Relaxed structures from a DFT study of the reaction SiH3(g) + Cl* → SiH3Cl(g) (abstraction by a radical) at a surface Ge atom next to Si on Cl-covered Si(001)-2×1

They can include metastable forms and reference structures, such as a clean host or a free molecule. Learned potentials proposed many of the starting structures, and made any amorphous part.

A slab (Cl16GeH32Si111), relaxed in r2SCAN+rVV10 with the first 64 atoms held:
160
Lattice="15.3748 0 0 0 15.3748 0 0 0 30" pbc="T T F"
H 1.922 0.789 6
H 5.766 0.789 6
H 9.609 0.789 6
H 13.453 0.789 6
H 1.922 3.055 6
H 5.766 3.055 6
H 9.609 3.055 6
H 13.453 3.055 6
H 1.922 4.633 6
H 5.766 4.633 6
H 9.609 4.633 6
H 13.453 4.633 6
H 1.922 6.899 6
H 5.766 6.899 6
H 9.609 6.899 6
H 13.453 6.899 6
H 1.922 8.476 6
H 5.766 8.476 6
H 9.609 8.476 6
H 13.453 8.476 6
H 1.922 10.742 6
H 5.766 10.742 6
H 9.609 10.742 6
H 13.453 10.742 6
H 1.922 12.32 6
H 5.766 12.32 6
H 9.609 12.32 6
H 13.453 12.32 6
H 1.922 14.586 6
H 5.766 14.586 6
H 9.609 14.586 6
H 13.453 14.586 6
Si 1.922 1.922 6.968
Si 5.766 1.922 6.968
Si 9.609 1.922 6.968
Si 13.453 1.922 6.968
Si 1.922 5.766 6.968
Si 5.766 5.766 6.968
Si 9.609 5.766 6.968
Si 13.453 5.766 6.968
Si 1.922 9.609 6.968
Si 5.766 9.609 6.968
Si 9.609 9.609 6.968
Si 13.453 9.609 6.968
Si 1.922 13.453 6.968
Si 5.766 13.453 6.968
Si 9.609 13.453 6.968
Si 13.453 13.453 6.968
Si 0 1.922 8.327
Si 3.844 1.922 8.327
Si 7.687 1.922 8.327
Si 11.531 1.922 8.327
Si 0 5.766 8.327
Si 3.844 5.766 8.327
Si 7.687 5.766 8.327
Si 11.531 5.766 8.327
Si 0 9.609 8.327
Si 3.844 9.609 8.327
Si 7.687 9.609 8.327
Si 11.531 9.609 8.327
Si 0 13.453 8.327
Si 3.844 13.453 8.327
Si 7.687 13.453 8.327
Si 11.531 13.453 8.327
Si 3.874 0 9.684
Si 7.657 0 9.684
Si 11.562 0 9.683
Si 15.344 0 9.684
Si 3.873 3.843 9.683
Si 7.658 3.844 9.685
Si 11.563 3.843 9.683
Si 15.345 3.843 9.683
Si 3.874 7.687 9.685
Si 7.657 7.687 9.685
Si 11.559 7.687 9.687
Si 15.343 7.687 9.685
Si 3.873 11.532 9.683
Si 7.658 11.531 9.685
Si 11.563 11.532 9.683
Si 15.345 11.532 9.683
Si 1.922 0 10.964
Si 9.61 0 10.963
Si 1.922 3.844 10.964
Si 9.612 3.843 10.964
Si 1.921 7.688 10.964
Si 9.606 7.687 10.971
Si 1.922 11.532 10.964
Si 9.612 11.531 10.964
Si 5.765 0 11.119
Si 13.453 0 11.119
Si 5.764 3.841 11.116
Si 13.454 3.842 11.117
Si 5.766 7.687 11.121
Si 13.451 7.687 11.12
Si 5.764 11.534 11.116
Si 13.454 11.533 11.117
Si 1.922 1.922 12.286
Si 9.61 1.921 12.286
Si 1.921 5.766 12.287
Si 9.607 5.762 12.291
Si 1.921 9.61 12.286
Si 9.607 9.612 12.291
Si 1.922 13.453 12.287
Si 9.61 13.453 12.286
Si 5.764 1.921 12.516
Si 13.454 1.922 12.516
Si 5.76 5.761 12.514
Si 13.454 5.762 12.514
Si 5.759 9.613 12.514
Si 13.454 9.612 12.514
Si 5.765 13.454 12.516
Si 13.453 13.453 12.516
Si 0.093 1.921 13.767
Si 3.75 1.922 13.768
Si 7.78 1.916 13.766
Si 11.439 1.921 13.768
Si 7.771 5.729 13.762
Si 0.092 5.765 13.768
Si 3.748 5.765 13.769
Si 11.442 5.759 13.77
Si 0.092 9.609 13.768
Si 3.748 9.61 13.768
Si 7.771 9.645 13.762
Si 11.442 9.615 13.77
Si 0.093 13.453 13.768
Si 3.751 13.453 13.769
Si 7.78 13.459 13.766
Si 11.439 13.454 13.767
Si 0.712 0 14.981
Si 3.131 0 14.982
Si 8.401 0 14.98
Si 10.82 0 14.981
Si 0.711 3.843 14.981
Si 3.13 3.843 14.983
Si 8.398 3.826 14.988
Si 10.818 3.84 14.985
Si 0.713 7.687 14.98
Si 3.132 7.687 14.982
Ge 8.414 7.687 14.987
Si 10.873 7.687 14.993
Si 0.711 11.531 14.982
Si 3.13 11.532 14.983
Si 8.399 11.548 14.988
Si 10.818 11.535 14.985
Cl 0.008 0 16.915
Cl 3.835 0.001 16.916
Cl 7.696 -0.001 16.914
Cl 11.523 0 16.915
Cl 0.005 3.842 16.915
Cl 3.833 3.844 16.917
Cl 7.694 3.832 16.919
Cl 11.522 3.841 16.919
Cl 0.016 7.687 16.917
Cl 3.832 7.688 16.915
Cl 11.584 7.688 16.919
Cl 0.006 11.531 16.915
Cl 3.833 11.532 16.917
Cl 7.694 11.542 16.919
Cl 11.523 11.535 16.919
Cl 7.679 7.686 17.023

A slab (Cl16GeH35Si112, net moment 1 μB), relaxed in r2SCAN+rVV10 with the first 64 atoms held:
164
Lattice="15.3748 0 0 0 15.3748 0 0 0 30" pbc="T T F"
H 1.922 0.789 6
H 5.766 0.789 6
H 9.609 0.789 6
H 13.453 0.789 6
H 1.922 3.055 6
H 5.766 3.055 6
H 9.609 3.055 6
H 13.453 3.055 6
H 1.922 4.633 6
H 5.766 4.633 6
H 9.609 4.633 6
H 13.453 4.633 6
H 1.922 6.899 6
H 5.766 6.899 6
H 9.609 6.899 6
H 13.453 6.899 6
H 1.922 8.476 6
H 5.766 8.476 6
H 9.609 8.476 6
H 13.453 8.476 6
H 1.922 10.742 6
H 5.766 10.742 6
H 9.609 10.742 6
H 13.453 10.742 6
H 1.922 12.32 6
H 5.766 12.32 6
H 9.609 12.32 6
H 13.453 12.32 6
H 1.922 14.586 6
H 5.766 14.586 6
H 9.609 14.586 6
H 13.453 14.586 6
Si 1.922 1.922 6.968
Si 5.766 1.922 6.968
Si 9.609 1.922 6.968
Si 13.453 1.922 6.968
Si 1.922 5.766 6.968
Si 5.766 5.766 6.968
Si 9.609 5.766 6.968
Si 13.453 5.766 6.968
Si 1.922 9.609 6.968
Si 5.766 9.609 6.968
Si 9.609 9.609 6.968
Si 13.453 9.609 6.968
Si 1.922 13.453 6.968
Si 5.766 13.453 6.968
Si 9.609 13.453 6.968
Si 13.453 13.453 6.968
Si 0 1.922 8.327
Si 3.844 1.922 8.327
Si 7.687 1.922 8.327
Si 11.531 1.922 8.327
Si 0 5.766 8.327
Si 3.844 5.766 8.327
Si 7.687 5.766 8.327
Si 11.531 5.766 8.327
Si 0 9.609 8.327
Si 3.844 9.609 8.327
Si 7.687 9.609 8.327
Si 11.531 9.609 8.327
Si 0 13.453 8.327
Si 3.844 13.453 8.327
Si 7.687 13.453 8.327
Si 11.531 13.453 8.327
Si 3.873 0 9.684
Si 7.656 0 9.684
Si 11.561 0 9.684
Si 15.343 0 9.684
Si 3.874 3.843 9.683
Si 7.66 3.843 9.684
Si 11.564 3.843 9.683
Si 15.344 3.843 9.683
Si 3.874 7.687 9.684
Si 7.658 7.687 9.684
Si 11.558 7.687 9.687
Si 15.342 7.687 9.685
Si 3.874 11.531 9.684
Si 7.659 11.532 9.684
Si 11.563 11.532 9.684
Si 15.344 11.532 9.683
Si 1.921 0 10.964
Si 9.609 -0.001 10.964
Si 1.921 3.843 10.963
Si 9.612 3.843 10.965
Si 1.92 7.687 10.963
Si 9.607 7.687 10.97
Si 1.921 11.531 10.963
Si 9.611 11.533 10.964
Si 5.764 -0.001 11.118
Si 13.452 0 11.12
Si 5.767 3.841 11.116
Si 13.454 3.844 11.119
Si 5.766 7.687 11.118
Si 13.451 7.687 11.122
Si 5.767 11.533 11.116
Si 13.455 11.531 11.118
Si 1.921 1.922 12.287
Si 9.608 1.921 12.285
Si 1.919 5.765 12.285
Si 9.608 5.766 12.293
Si 1.919 9.609 12.285
Si 9.607 9.61 12.29
Si 1.921 13.453 12.287
Si 9.607 13.453 12.288
Si 5.764 1.92 12.515
Si 13.451 1.923 12.517
Si 5.764 5.762 12.51
Si 13.453 5.764 12.52
Si 5.766 9.612 12.511
Si 13.454 9.611 12.517
Si 5.765 13.454 12.516
Si 13.452 13.453 12.516
Si 0.091 1.922 13.767
Si 3.75 1.922 13.768
Si 7.778 1.914 13.765
Si 11.436 1.922 13.768
Si 0.094 5.768 13.772
Si 3.752 5.762 13.76
Si 7.772 5.752 13.763
Si 11.439 5.763 13.773
Si 0.094 9.607 13.772
Si 3.752 9.613 13.759
Si 7.774 9.622 13.765
Si 11.439 9.616 13.766
Si 0.092 13.453 13.768
Si 3.75 13.453 13.767
Si 7.777 13.456 13.77
Si 11.437 13.453 13.768
Si 0.712 0 14.98
Si 3.131 0 14.98
Si 8.4 -0.001 14.981
Si 10.818 0 14.98
Si 0.711 3.843 14.98
Si 3.13 3.844 14.98
Si 8.389 3.836 14.971
Si 10.809 3.841 14.982
Si 0.728 7.687 14.987
Si 3.148 7.688 14.97
Ge 8.399 7.686 15.03
Si 10.852 7.693 14.985
Si 0.713 11.531 14.981
Si 3.132 11.531 14.979
Si 8.393 11.535 14.977
Si 10.813 11.534 14.981
Cl 0.009 -0.001 16.916
Cl 3.834 0 16.916
Cl 7.698 0 16.918
Cl 11.521 0.001 16.916
Cl 0.007 3.842 16.916
Cl 3.827 3.848 16.918
Cl 11.511 3.836 16.921
Cl 7.657 3.858 16.904
Cl 0.056 7.686 16.934
Cl 3.901 7.689 16.89
Cl 11.653 7.717 16.889
Cl 0.009 11.531 16.916
Cl 3.835 11.527 16.915
Cl 7.691 11.493 16.915
Cl 11.511 11.535 16.919
Cl 7.454 7.832 18.259
H 9.595 5.889 18.395
Si 8.725 6.612 19.34
H 7.889 5.672 20.116
H 9.519 7.475 20.238

A slab (Cl16GeH35Si112, net moment 1 μB), relaxed in r2SCAN+rVV10 with the first 64 atoms held:
164
Lattice="15.3748 0 0 0 15.3748 0 0 0 30" pbc="T T F"
H 1.922 0.789 6
H 5.766 0.789 6
H 9.609 0.789 6
H 13.453 0.789 6
H 1.922 3.055 6
H 5.766 3.055 6
H 9.609 3.055 6
H 13.453 3.055 6
H 1.922 4.633 6
H 5.766 4.633 6
H 9.609 4.633 6
H 13.453 4.633 6
H 1.922 6.899 6
H 5.766 6.899 6
H 9.609 6.899 6
H 13.453 6.899 6
H 1.922 8.476 6
H 5.766 8.476 6
H 9.609 8.476 6
H 13.453 8.476 6
H 1.922 10.742 6
H 5.766 10.742 6
H 9.609 10.742 6
H 13.453 10.742 6
H 1.922 12.32 6
H 5.766 12.32 6
H 9.609 12.32 6
H 13.453 12.32 6
H 1.922 14.586 6
H 5.766 14.586 6
H 9.609 14.586 6
H 13.453 14.586 6
Si 1.922 1.922 6.968
Si 5.766 1.922 6.968
Si 9.609 1.922 6.968
Si 13.453 1.922 6.968
Si 1.922 5.766 6.968
Si 5.766 5.766 6.968
Si 9.609 5.766 6.968
Si 13.453 5.766 6.968
Si 1.922 9.609 6.968
Si 5.766 9.609 6.968
Si 9.609 9.609 6.968
Si 13.453 9.609 6.968
Si 1.922 13.453 6.968
Si 5.766 13.453 6.968
Si 9.609 13.453 6.968
Si 13.453 13.453 6.968
Si 0 1.922 8.327
Si 3.844 1.922 8.327
Si 7.687 1.922 8.327
Si 11.531 1.922 8.327
Si 0 5.766 8.327
Si 3.844 5.766 8.327
Si 7.687 5.766 8.327
Si 11.531 5.766 8.327
Si 0 9.609 8.327
Si 3.844 9.609 8.327
Si 7.687 9.609 8.327
Si 11.531 9.609 8.327
Si 0 13.453 8.327
Si 3.844 13.453 8.327
Si 7.687 13.453 8.327
Si 11.531 13.453 8.327
Si 3.874 0 9.684
Si 7.657 0 9.685
Si 11.56 0 9.685
Si 15.343 0 9.684
Si 3.874 3.843 9.684
Si 7.66 3.843 9.684
Si 11.563 3.842 9.683
Si 15.345 3.843 9.683
Si 3.874 7.687 9.684
Si 7.657 7.687 9.684
Si 11.558 7.687 9.687
Si 15.342 7.687 9.684
Si 3.875 11.532 9.684
Si 7.66 11.531 9.684
Si 11.563 11.532 9.683
Si 15.345 11.532 9.683
Si 1.921 0 10.964
Si 9.608 0 10.968
Si 1.922 3.843 10.963
Si 9.613 3.844 10.965
Si 1.92 7.687 10.963
Si 9.606 7.687 10.971
Si 1.922 11.532 10.963
Si 9.613 11.531 10.964
Si 5.765 0 11.119
Si 13.452 0 11.12
Si 5.766 3.841 11.117
Si 13.455 3.842 11.117
Si 5.766 7.687 11.119
Si 13.451 7.687 11.12
Si 5.767 11.533 11.117
Si 13.455 11.532 11.117
Si 1.921 1.922 12.286
Si 9.607 1.923 12.29
Si 1.919 5.765 12.285
Si 9.606 5.766 12.293
Si 1.92 9.61 12.285
Si 9.606 9.609 12.291
Si 1.921 13.453 12.286
Si 9.607 13.451 12.289
Si 5.765 1.921 12.517
Si 13.451 1.922 12.517
Si 5.765 5.763 12.513
Si 13.453 5.762 12.515
Si 5.766 9.611 12.513
Si 13.453 9.612 12.515
Si 5.766 13.453 12.517
Si 13.452 13.452 12.516
Si 0.092 1.922 13.767
Si 3.75 1.922 13.767
Si 7.777 1.917 13.773
Si 11.437 1.923 13.77
Si 0.092 5.766 13.769
Si 3.751 5.763 13.762
Si 7.773 5.753 13.766
Si 11.439 5.761 13.767
Si 0.092 9.609 13.768
Si 3.751 9.612 13.762
Si 7.774 9.621 13.765
Si 11.439 9.615 13.766
Si 0.092 13.453 13.767
Si 3.75 13.453 13.767
Si 7.778 13.456 13.774
Si 11.437 13.452 13.769
Si 0.712 0 14.98
Si 3.131 0 14.98
Si 8.4 -0.001 14.983
Si 10.819 0 14.981
Si 0.712 3.844 14.98
Si 3.131 3.845 14.98
Si 8.392 3.841 14.979
Si 10.813 3.844 14.982
Si 0.719 7.687 14.981
Si 3.137 7.688 14.972
Ge 8.397 7.688 15.038
Si 10.853 7.689 14.981
Si 0.712 11.531 14.98
Si 3.132 11.53 14.98
Si 8.394 11.532 14.98
Si 10.813 11.532 14.982
Cl 0.01 -0.001 16.916
Cl 3.834 0 16.916
Cl 11.525 0.001 16.917
Cl 0.007 3.843 16.915
Cl 3.838 3.849 16.914
Cl 7.695 3.887 16.92
Cl 11.506 3.852 16.924
Cl 0.045 7.687 16.927
Cl 3.857 7.688 16.902
Cl 11.663 7.694 16.882
Cl 0.007 11.531 16.916
Cl 3.838 11.528 16.914
Cl 7.699 11.477 16.921
Cl 11.51 11.528 16.921
Cl 7.699 15.372 16.92
Cl 7.147 7.66 18.251
H 9.502 6.126 18.919
Si 8.793 7.31 19.447
H 9.653 8.51 19.409
H 8.301 7.062 20.818

A slab (Cl16GeH35Si112, net moment 1 μB), relaxed in r2SCAN+rVV10 with the first 64 atoms held:
164
Lattice="15.3748 0 0 0 15.3748 0 0 0 30" pbc="T T F"
H 1.922 0.789 6
H 5.766 0.789 6
H 9.609 0.789 6
H 13.453 0.789 6
H 1.922 3.055 6
H 5.766 3.055 6
H 9.609 3.055 6
H 13.453 3.055 6
H 1.922 4.633 6
H 5.766 4.633 6
H 9.609 4.633 6
H 13.453 4.633 6
H 1.922 6.899 6
H 5.766 6.899 6
H 9.609 6.899 6
H 13.453 6.899 6
H 1.922 8.476 6
H 5.766 8.476 6
H 9.609 8.476 6
H 13.453 8.476 6
H 1.922 10.742 6
H 5.766 10.742 6
H 9.609 10.742 6
H 13.453 10.742 6
H 1.922 12.32 6
H 5.766 12.32 6
H 9.609 12.32 6
H 13.453 12.32 6
H 1.922 14.586 6
H 5.766 14.586 6
H 9.609 14.586 6
H 13.453 14.586 6
Si 1.922 1.922 6.968
Si 5.766 1.922 6.968
Si 9.609 1.922 6.968
Si 13.453 1.922 6.968
Si 1.922 5.766 6.968
Si 5.766 5.766 6.968
Si 9.609 5.766 6.968
Si 13.453 5.766 6.968
Si 1.922 9.609 6.968
Si 5.766 9.609 6.968
Si 9.609 9.609 6.968
Si 13.453 9.609 6.968
Si 1.922 13.453 6.968
Si 5.766 13.453 6.968
Si 9.609 13.453 6.968
Si 13.453 13.453 6.968
Si 0 1.922 8.327
Si 3.844 1.922 8.327
Si 7.687 1.922 8.327
Si 11.531 1.922 8.327
Si 0 5.766 8.327
Si 3.844 5.766 8.327
Si 7.687 5.766 8.327
Si 11.531 5.766 8.327
Si 0 9.609 8.327
Si 3.844 9.609 8.327
Si 7.687 9.609 8.327
Si 11.531 9.609 8.327
Si 0 13.453 8.327
Si 3.844 13.453 8.327
Si 7.687 13.453 8.327
Si 11.531 13.453 8.327
Si 3.874 0 9.684
Si 7.657 0 9.684
Si 11.561 0 9.684
Si 15.343 0 9.684
Si 3.874 3.843 9.683
Si 7.66 3.843 9.684
Si 11.564 3.843 9.683
Si 15.344 3.843 9.683
Si 3.874 7.687 9.684
Si 7.658 7.687 9.684
Si 11.558 7.687 9.686
Si 15.342 7.687 9.684
Si 3.874 11.532 9.684
Si 7.66 11.531 9.684
Si 11.563 11.532 9.683
Si 15.344 11.532 9.683
Si 1.921 0 10.964
Si 9.608 0 10.966
Si 1.921 3.843 10.963
Si 9.613 3.843 10.965
Si 1.92 7.688 10.963
Si 9.607 7.688 10.97
Si 1.921 11.532 10.963
Si 9.612 11.531 10.965
Si 5.765 -0.001 11.118
Si 13.452 0 11.119
Si 5.766 3.84 11.115
Si 13.454 3.844 11.119
Si 5.766 7.688 11.117
Si 13.451 7.688 11.121
Si 5.766 11.534 11.116
Si 13.454 11.531 11.119
Si 1.921 1.922 12.286
Si 9.608 1.922 12.287
Si 1.918 5.766 12.285
Si 9.608 5.766 12.292
Si 1.918 9.61 12.285
Si 9.607 9.609 12.293
Si 1.921 13.453 12.287
Si 9.608 13.453 12.288
Si 5.765 1.921 12.515
Si 13.452 1.922 12.516
Si 5.764 5.762 12.509
Si 13.451 5.764 12.518
Si 5.765 9.612 12.51
Si 13.451 9.611 12.518
Si 5.765 13.454 12.516
Si 13.452 13.452 12.516
Si 0.092 1.922 13.767
Si 3.75 1.921 13.766
Si 7.778 1.915 13.77
Si 11.438 1.921 13.768
Si 0.092 5.767 13.77
Si 3.752 5.763 13.76
Si 7.772 5.752 13.759
Si 11.438 5.765 13.771
Si 0.092 9.608 13.77
Si 3.751 9.613 13.759
Si 7.772 9.623 13.762
Si 11.438 9.611 13.772
Si 0.091 13.453 13.768
Si 3.751 13.453 13.767
Si 7.778 13.457 13.77
Si 11.437 13.452 13.769
Si 0.711 0 14.981
Si 3.13 0 14.98
Si 8.401 -0.001 14.982
Si 10.819 0 14.981
Si 0.711 3.844 14.98
Si 3.13 3.844 14.976
Si 8.398 3.84 14.969
Si 10.816 3.842 14.98
Si 0.722 7.688 14.984
Si 3.142 7.688 14.968
Ge 8.393 7.686 15.024
Si 10.846 7.687 14.993
Si 0.712 11.531 14.981
Si 3.131 11.53 14.98
Si 8.394 11.535 14.977
Si 10.814 11.533 14.983
Cl 0.01 0 16.917
Cl 3.834 0.001 16.916
Cl 7.697 0.001 16.918
Cl 11.523 0.001 16.916
Cl 0.009 3.843 16.916
Cl 3.837 3.849 16.913
Cl 11.507 3.842 16.92
Cl 7.7 3.884 16.914
Cl 0.046 7.687 16.929
Cl 3.881 7.692 16.895
Cl 11.616 7.687 16.904
Cl 0.008 11.531 16.917
Cl 3.837 11.527 16.914
Cl 7.696 11.492 16.916
Cl 11.508 11.535 16.922
Cl 7.522 7.99 18.309
H 5.746 5.732 18.673
Si 6.736 6.478 19.475
H 7.843 5.599 19.902
H 6.09 7.113 20.642

A slab (Cl15GeH32Si111, net moment 1 μB), relaxed in r2SCAN+rVV10 with the first 64 atoms held:
159
Lattice="15.3748 0 0 0 15.3748 0 0 0 30" pbc="T T F"
H 1.922 0.789 6
H 5.766 0.789 6
H 9.609 0.789 6
H 13.453 0.789 6
H 1.922 3.055 6
H 5.766 3.055 6
H 9.609 3.055 6
H 13.453 3.055 6
H 1.922 4.633 6
H 5.766 4.633 6
H 9.609 4.633 6
H 13.453 4.633 6
H 1.922 6.899 6
H 5.766 6.899 6
H 9.609 6.899 6
H 13.453 6.899 6
H 1.922 8.476 6
H 5.766 8.476 6
H 9.609 8.476 6
H 13.453 8.476 6
H 1.922 10.742 6
H 5.766 10.742 6
H 9.609 10.742 6
H 13.453 10.742 6
H 1.922 12.32 6
H 5.766 12.32 6
H 9.609 12.32 6
H 13.453 12.32 6
H 1.922 14.586 6
H 5.766 14.586 6
H 9.609 14.586 6
H 13.453 14.586 6
Si 1.922 1.922 6.968
Si 5.766 1.922 6.968
Si 9.609 1.922 6.968
Si 13.453 1.922 6.968
Si 1.922 5.766 6.968
Si 5.766 5.766 6.968
Si 9.609 5.766 6.968
Si 13.453 5.766 6.968
Si 1.922 9.609 6.968
Si 5.766 9.609 6.968
Si 9.609 9.609 6.968
Si 13.453 9.609 6.968
Si 1.922 13.453 6.968
Si 5.766 13.453 6.968
Si 9.609 13.453 6.968
Si 13.453 13.453 6.968
Si 0 1.922 8.327
Si 3.844 1.922 8.327
Si 7.687 1.922 8.327
Si 11.531 1.922 8.327
Si 0 5.766 8.327
Si 3.844 5.766 8.327
Si 7.687 5.766 8.327
Si 11.531 5.766 8.327
Si 0 9.609 8.327
Si 3.844 9.609 8.327
Si 7.687 9.609 8.327
Si 11.531 9.609 8.327
Si 0 13.453 8.327
Si 3.844 13.453 8.327
Si 7.687 13.453 8.327
Si 11.531 13.453 8.327
Si 3.874 0 9.684
Si 7.657 0 9.684
Si 11.561 0 9.684
Si 15.343 0 9.684
Si 3.874 3.843 9.683
Si 7.66 3.843 9.684
Si 11.563 3.843 9.684
Si 15.344 3.843 9.683
Si 3.874 7.687 9.684
Si 7.657 7.687 9.684
Si 11.559 7.687 9.687
Si 15.342 7.687 9.685
Si 3.874 11.531 9.683
Si 7.66 11.531 9.684
Si 11.563 11.531 9.684
Si 15.344 11.532 9.683
Si 1.921 0 10.963
Si 9.608 0 10.966
Si 1.921 3.843 10.963
Si 9.612 3.843 10.966
Si 1.92 7.687 10.963
Si 9.606 7.687 10.97
Si 1.921 11.532 10.963
Si 9.612 11.531 10.965
Si 5.765 0 11.118
Si 13.452 0 11.119
Si 5.767 3.841 11.116
Si 13.455 3.844 11.119
Si 5.766 7.687 11.118
Si 13.451 7.687 11.121
Si 5.767 11.534 11.116
Si 13.455 11.531 11.119
Si 1.921 1.922 12.285
Si 9.607 1.922 12.288
Si 1.919 5.765 12.285
Si 9.608 5.767 12.293
Si 1.919 9.609 12.285
Si 9.608 9.608 12.293
Si 1.921 13.453 12.286
Si 9.607 13.453 12.288
Si 5.765 1.921 12.516
Si 13.452 1.922 12.516
Si 5.764 5.762 12.511
Si 13.453 5.764 12.518
Si 5.764 9.612 12.511
Si 13.453 9.611 12.518
Si 5.765 13.454 12.516
Si 13.452 13.453 12.516
Si 0.092 1.921 13.767
Si 3.75 1.921 13.766
Si 7.778 1.917 13.771
Si 11.437 1.922 13.767
Si 7.772 5.75 13.764
Si 0.093 5.767 13.771
Si 3.751 5.762 13.76
Si 11.44 5.762 13.771
Si 0.093 9.607 13.771
Si 3.751 9.613 13.76
Si 7.772 9.625 13.764
Si 11.439 9.613 13.771
Si 0.092 13.453 13.767
Si 3.75 13.453 13.767
Si 7.778 13.458 13.771
Si 11.437 13.453 13.767
Si 0.712 0 14.981
Si 3.131 0 14.98
Si 8.401 0 14.983
Si 10.82 0 14.981
Si 0.711 3.843 14.98
Si 3.13 3.843 14.979
Si 8.395 3.838 14.977
Si 10.815 3.841 14.982
Si 0.725 7.687 14.986
Si 3.145 7.688 14.97
Ge 8.401 7.687 15.023
Si 10.855 7.687 14.992
Si 0.711 11.531 14.98
Si 3.13 11.531 14.979
Si 8.396 11.536 14.977
Si 10.815 11.534 14.982
Cl 0.009 0 16.916
Cl 3.836 0.001 16.915
Cl 7.699 -0.001 16.919
Cl 11.526 0 16.915
Cl 0.007 3.841 16.915
Cl 3.833 3.844 16.914
Cl 11.513 3.84 16.919
Cl 7.694 3.881 16.916
Cl 0.049 7.687 16.93
Cl 3.891 7.688 16.892
Cl 11.636 7.689 16.899
Cl 0.008 11.531 16.915
Cl 3.832 11.53 16.915
Cl 7.695 11.492 16.916
Cl 11.515 11.536 16.919
